Relaxed structures from a DFT study of an adlayer of TaCp on Si-terminated TaSi2(10-12)

They can include metastable forms and reference structures, such as a clean host or a free molecule. Learned potentials proposed many of the starting structures, and made any amorphous part.

A slab (C40H40Si80Ta44), relaxed in rev-vdW-DF2 with the first 60 atoms held:
204
Lattice="14.3049 0 0 -1.4219 14.2341 0 0 0 27.5" pbc="T T F"
Si 10.787 1.638 6
Si 6.519 2.264 6.038
Si -0.297 5.197 6
Si 9.74 5.822 6.038
Si 2.923 8.755 6
Si 12.961 9.381 6.038
Si 6.144 12.314 6
Si 1.877 12.939 6.038
Si 13.721 0.529 6.488
Si 2.636 4.087 6.488
Si 5.857 7.646 6.488
Si 9.078 11.204 6.488
Ta 8.317 0.564 6.88
Si 4.068 1.101 6.86
Ta 11.538 4.123 6.88
Si 7.289 4.66 6.86
Ta 0.454 7.681 6.88
Si 10.509 8.218 6.86
Ta 3.675 11.24 6.88
Si -0.575 11.777 6.86
Ta 0.257 3.004 7.31
Ta 3.478 6.563 7.31
Ta 6.698 10.121 7.31
Ta 9.919 13.68 7.31
Ta 1.67 0.107 7.74
Ta 4.891 3.665 7.74
Ta 8.112 7.224 7.74
Ta 11.332 10.782 7.74
Si 9.069 3.049 7.759
Si 12.289 6.607 7.759
Si 1.205 10.166 7.759
Si 4.426 13.724 7.759
Si 12.182 1.921 8.132
Si 1.098 5.48 8.132
Si 4.319 9.038 8.132
Si 7.539 12.597 8.132
Si 6.761 2.045 8.581
Si 2.493 2.671 8.62
Si 9.981 5.604 8.581
Si 5.714 6.229 8.62
Si 13.202 9.162 8.581
Si 8.935 9.788 8.62
Si 2.118 12.721 8.581
Si 12.156 13.346 8.62
Si 9.695 0.936 9.069
Si 12.915 4.494 9.069
Si 1.831 8.053 9.069
Si 5.052 11.611 9.069
Si 0.042 1.508 9.442
Si 3.263 5.067 9.442
Si 6.483 8.625 9.442
Si 9.704 12.184 9.442
Ta 4.291 0.971 9.461
Ta 7.512 4.53 9.461
Ta 10.733 8.088 9.461
Ta -0.351 11.647 9.461
Ta 10.536 3.411 9.891
Ta -0.548 6.97 9.891
Ta 2.672 10.528 9.891
Ta 5.893 14.087 9.891
Ta 11.952 0.516 10.324
Si 5.05 3.442 10.308
Ta 0.863 4.072 10.345
Si 8.237 7.009 10.301
Ta 4.066 7.627 10.347
Si 11.466 10.588 10.302
Ta 7.305 11.161 10.303
Si 0.379 14.14 10.312
Si 8.159 2.32 10.737
Si 11.409 5.872 10.713
Si 0.314 9.442 10.693
Si 3.534 12.988 10.722
Si 2.712 2.454 11.191
Si 5.94 6.037 11.209
Si 1.683 6.655 11.247
Si 9.169 9.561 11.163
Si 4.904 10.184 11.243
Si 12.389 13.15 11.239
Si 8.141 13.733 11.235
Si 12.782 3.083 11.263
Si 5.653 1.383 11.731
Si 8.888 4.901 11.692
Si 12.087 8.506 11.666
Si 1.036 12.02 11.705
Ta 0.286 1.441 12.026
Si 10.356 1.87 12.047
Ta 3.535 4.985 11.954
Si 13.626 5.423 12.034
Ta 6.714 8.533 11.97
Si 2.47 9.009 12.037
Ta 9.93 12.056 12.04
Si 5.713 12.533 11.984
Ta 3.319 0.194 12.362
Ta 6.484 3.837 12.426
Ta 9.725 7.321 12.357
Ta 12.967 10.901 12.359
Ta 0.01 8.028 12.829
Ta 7.892 0.82 12.861
Ta 11.143 4.393 12.869
Ta 3.332 11.527 12.885
Si 12.15 0.307 12.952
Si 7.541 10.926 12.982
Si 1.154 3.877 13.131
Si 4.268 7.493 13.09
Si 7.423 6.348 13.209
Si 3.954 2.636 13.272
Si 10.378 9.685 13.29
Si -0.57 13.469 13.286
Si 11.943 6.852 13.464
Si 8.698 3.309 13.598
Si 0.794 10.449 13.637
Si 4.056 13.994 13.705
Si 5.309 9.889 13.902
Si 8.349 13.587 13.878
Si 13.076 2.927 13.997
Si 1.836 6.711 14.025
Ta 5.943 12.458 14.535
Ta 3.266 4.691 14.636
Ta 13.739 5.567 14.648
Ta 7.993 8.766 14.586
Ta 2.741 9.21 14.64
Ta 10.518 1.886 14.7
H 12.42 11.705 14.722
Ta 9.286 11.378 14.864
Ta 13.731 0.61 14.996
H 2.459 1.213 15.092
H 10.541 13.743 15.163
H 6.173 4.055 15.472
C 11.617 11.73 15.45
C 1.647 1.029 15.792
H 7.015 6.025 15.751
H 9.646 6.354 15.768
C 10.87 12.887 15.827
H 11.617 7.525 15.944
C 5.229 4.267 15.975
H 7.704 1.856 16.07
H 0.827 3.074 16.068
H 5.149 6.51 16.071
C 7.514 6.931 16.063
C 8.927 7.079 16.129
H 0.327 13.046 16.145
H 11.172 4.902 16.16
C 12.346 6.78 16.245
H 6.097 13.933 16.186
C 0.776 2.02 16.317
H 4.398 2.211 16.32
C 4.713 5.553 16.313
H 11.709 9.68 16.267
C 11.25 10.664 16.302
H 2.411 11.858 16.267
C -0.155 14 16.343
C 8.752 1.906 16.355
C 4.284 3.288 16.407
C 12.104 5.395 16.396
H 9.102 4.111 16.54
H -0.163 8.02 16.539
H 0.418 10.048 16.546
C 2.531 10.799 16.466
C 9.605 0.802 16.632
C 9.492 3.097 16.608
C -0.609 7.039 16.58
C 6.924 8.115 16.599
C 1.484 9.834 16.594
H 7.903 13.996 16.602
H 5.873 8.339 16.694
C 9.201 8.322 16.735
C 3.767 10.143 16.68
H 4.745 10.617 16.695
C 5.613 13.077 16.71
H 3.55 13.989 16.831
C 13.309 4.786 16.857
C 2.095 8.58 16.884
C 3.497 8.772 16.932
C 10.022 12.497 16.927
C 10.867 1.305 17.044
C 10.789 2.72 17.029
C 3.199 3.971 17.012
C 3.471 5.37 16.964
C -0.012 5.807 16.98
H 10.187 8.676 16.992
C 7.968 8.98 17.019
H 13.45 3.747 17.116
H 1.6 7.65 17.108
C -0.126 1.38 17.227
H 4.205 8.005 17.216
C 10.265 11.138 17.208
C -1.235 14.228 17.24
H 0.993 5.654 17.349
C 4.318 13.376 17.303
H 11.698 0.727 17.418
H 11.559 3.381 17.389
H 2.876 6.16 17.404
H 2.348 3.498 17.49
H 7.813 9.919 17.537
H 9.34 13.115 17.494
H 7.374 11.986 17.627
C 6.34 12.313 17.716
H 13.431 1.862 17.849
H 12.563 13.466 17.826
H 9.8 10.576 18.012
C 4.244 12.747 18.528
C 5.488 12.079 18.779
H 3.38 12.739 19.191
H 5.718 11.482 19.662
